Relaxed crystal structures

Ta6C5 (R-3m), relaxed in r2SCAN+D4:
{"group": "R-3m", "cell": {"a": 3.139, "c": 45.648}, "sites": [["C", "3a", 0, 0, 0], ["Ta", "6c", 0, 0, 0.3609], ["C", "6c", 0, 0, 0.2767], ["Ta", "6c", 0, 0, 0.0853], ["C", "6c", 0, 0, 0.4469], ["Ta", "6c", 0, 0, 0.1935]]}

Hf2Al4C5 (R-3m), relaxed in r2SCAN+D4:
{"group": "R-3m", "cell": {"a": 3.313, "c": 40.73}, "sites": [["C", "3a", 0, 0, 0], ["Hf", "6c", 0, 0, 0.366], ["C", "6c", 0, 0, 0.2671], ["Al", "6c", 0, 0, 0.0887], ["C", "6c", 0, 0, 0.136], ["Al", "6c", 0, 0, 0.1892]]}

Zr2Al4C5 (R-3m), relaxed in r2SCAN+D4:
{"group": "R-3m", "cell": {"a": 3.336, "c": 40.919}, "sites": [["C", "3a", 0, 0, 0], ["Zr", "6c", 0, 0, 0.3665], ["C", "6c", 0, 0, 0.2661], ["Al", "6c", 0, 0, 0.0891], ["C", "6c", 0, 0, 0.1363], ["Al", "6c", 0, 0, 0.1891]]}

Zr2Al4C5 (R-3m), relaxed in vdW-DF-cx:
{"group": "R-3m", "cell": {"a": 3.339, "c": 40.955}, "sites": [["C", "3a", 0, 0, 0], ["Zr", "6c", 0, 0, 0.3662], ["C", "6c", 0, 0, 0.2666], ["Al", "6c", 0, 0, 0.0886], ["C", "6c", 0, 0, 0.1361], ["Al", "6c", 0, 0, 0.1894]]}

Hf4Ta2C5 (R-3m), relaxed in r2SCAN+D4:
{"group": "R-3m", "cell": {"a": 3.229, "c": 46.764}, "sites": [["C", "3a", 0, 0, 0], ["Hf", "6c", 0, 0, 0.3619], ["C", "6c", 0, 0, 0.2756], ["Hf", "6c", 0, 0, 0.0855], ["C", "6c", 0, 0, 0.4495], ["Ta", "6c", 0, 0, 0.1923]]}

Ta5C4S2 (R-3m), relaxed in r2SCAN+D4:
{"group": "R-3m", "cell": {"a": 3.175, "c": 49.962}, "sites": [["Ta", "3a", 0, 0, 0], ["C", "6c", 0, 0, 0.3591], ["Ta", "6c", 0, 0, 0.2813], ["C", "6c", 0, 0, 0.0765], ["Ta", "6c", 0, 0, 0.4355], ["S", "6c", 0, 0, 0.135]]}

Ta3Si2N6 (R-3m), relaxed in r2SCAN+D4:
{"group": "R-3m", "cell": {"a": 2.96, "c": 45.751}, "sites": [["Ta", "3a", 0, 0, 0], ["N", "6c", 0, 0, 0.3034], ["Ta", "6c", 0, 0, 0.3931], ["N", "6c", 0, 0, 0.2461], ["Si", "6c", 0, 0, 0.2082], ["N", "6c", 0, 0, 0.1353]]}

Ga4HfSe6 (R-3m), relaxed in r2SCAN+D4:
{"group": "R-3m", "cell": {"a": 3.758, "c": 67.863}, "sites": [["Hf", "3a", 0, 0, 0], ["Se", "6c", 0, 0, 0.3104], ["Se", "6c", 0, 0, 0.0722], ["Ga", "6c", 0, 0, 0.2442], ["Ga", "6c", 0, 0, 0.2083], ["Se", "6c", 0, 0, 0.142]]}

Zr4N4SCl2 (R-3m), relaxed in r2SCAN+D4:
{"group": "R-3m", "cell": {"a": 3.608, "c": 47.225}, "sites": [["S", "3a", 0, 0, 0], ["Zr", "6c", 0, 0, 0.2931], ["N", "6c", 0, 0, 0.3831], ["N", "6c", 0, 0, 0.2472], ["Zr", "6c", 0, 0, 0.429], ["Cl", "6c", 0, 0, 0.1338]]}

Zr4N4SeBr2 (R-3m), relaxed in r2SCAN+D4:
{"group": "R-3m", "cell": {"a": 3.642, "c": 49.583}, "sites": [["Se", "3a", 0, 0, 0], ["Zr", "6c", 0, 0, 0.2926], ["N", "6c", 0, 0, 0.3828], ["N", "6c", 0, 0, 0.249], ["Zr", "6c", 0, 0, 0.4264], ["Br", "6c", 0, 0, 0.133]]}

Zr4AsN4Br2 (R-3m), relaxed in r2SCAN+rVV10:
{"group": "R-3m", "cell": {"a": 3.608, "c": 50.385}, "sites": [["As", "3a", 0, 0, 0], ["Zr", "6c", 0, 0, 0.2904], ["N", "6c", 0, 0, 0.385], ["N", "6c", 0, 0, 0.247], ["Zr", "6c", 0, 0, 0.4285], ["Br", "6c", 0, 0, 0.1346]]}

Zr4AsN4Br2 (R-3m), relaxed in r2SCAN+D4:
{"group": "R-3m", "cell": {"a": 3.609, "c": 50.712}, "sites": [["As", "3a", 0, 0, 0], ["Zr", "6c", 0, 0, 0.2906], ["N", "6c", 0, 0, 0.3846], ["N", "6c", 0, 0, 0.2475], ["Zr", "6c", 0, 0, 0.4278], ["Br", "6c", 0, 0, 0.1337]]}

Hf4AsN4Br2 (R-3m), relaxed in r2SCAN+rVV10:
{"group": "R-3m", "cell": {"a": 3.57, "c": 50.265}, "sites": [["As", "3a", 0, 0, 0], ["Hf", "6c", 0, 0, 0.2905], ["N", "6c", 0, 0, 0.3849], ["N", "6c", 0, 0, 0.2472], ["Hf", "6c", 0, 0, 0.4282], ["Br", "6c", 0, 0, 0.1343]]}

Hf4SbN4Br2 (R-3m), relaxed in r2SCAN+rVV10:
{"group": "R-3m", "cell": {"a": 3.587, "c": 51.463}, "sites": [["Sb", "3a", 0, 0, 0], ["Hf", "6c", 0, 0, 0.2871], ["N", "6c", 0, 0, 0.3876], ["N", "6c", 0, 0, 0.245], ["Hf", "6c", 0, 0, 0.43], ["Br", "6c", 0, 0, 0.1351]]}

Hf2Zr2AsN4Br2 (R-3m), relaxed in r2SCAN+D4:
{"group": "R-3m", "cell": {"a": 3.59, "c": 50.635}, "sites": [["As", "3a", 0, 0, 0], ["Hf", "6c", 0, 0, 0.2908], ["N", "6c", 0, 0, 0.3842], ["N", "6c", 0, 0, 0.248], ["Zr", "6c", 0, 0, 0.4276], ["Br", "6c", 0, 0, 0.1336]]}

Hf4AsN4Cl2 (R-3m), relaxed in r2SCAN+rVV10:
{"group": "R-3m", "cell": {"a": 3.549, "c": 48.621}, "sites": [["As", "3a", 0, 0, 0], ["Hf", "6c", 0, 0, 0.2889], ["N", "6c", 0, 0, 0.3869], ["N", "6c", 0, 0, 0.2441], ["Hf", "6c", 0, 0, 0.4318], ["Cl", "6c", 0, 0, 0.1357]]}

Hf4AsN4Br2 (R-3m), relaxed in r2SCAN+D4:
{"group": "R-3m", "cell": {"a": 3.573, "c": 50.619}, "sites": [["As", "3a", 0, 0, 0], ["Hf", "6c", 0, 0, 0.2907], ["N", "6c", 0, 0, 0.3845], ["N", "6c", 0, 0, 0.2478], ["Hf", "6c", 0, 0, 0.4275], ["Br", "6c", 0, 0, 0.1334]]}

Hf4AsN4Br2 (P63/mmc), relaxed in r2SCAN+D4:
{"group": "P6_3/mmc", "cell": {"a": 3.575, "c": 33.648}, "sites": [["As", "2c", "1/3", "2/3", 0.25], ["Hf", "4f", "1/3", "2/3", 0.6866], ["N", "4e", 0, 0, 0.1736], ["N", "4f", "1/3", "2/3", 0.6219], ["Hf", "4e", 0, 0, 0.109], ["Br", "4f", "1/3", "2/3", 0.0499]]}

Hf4AsN4Br2 (R3m), relaxed in r2SCAN+D4:
{"group": "R3m", "cell": {"a": 3.576, "c": 50.445}, "sites": [["As", "3a", 0, 0, 0], ["Hf", "3a", 0, 0, 0.7089], ["Hf", "3a", 0, 0, 0.6245], ["N", "3a", 0, 0, 0.3842], ["N", "3a", 0, 0, 0.2824], ["N", "3a", 0, 0, 0.752], ["N", "3a", 0, 0, 0.5813], ["Hf", "3a", 0, 0, 0.4273], ["Hf", "3a", 0, 0, 0.2394], ["Br", "3a", 0, 0, 0.1333], ["Br", "3a", 0, 0, 0.8667]]}
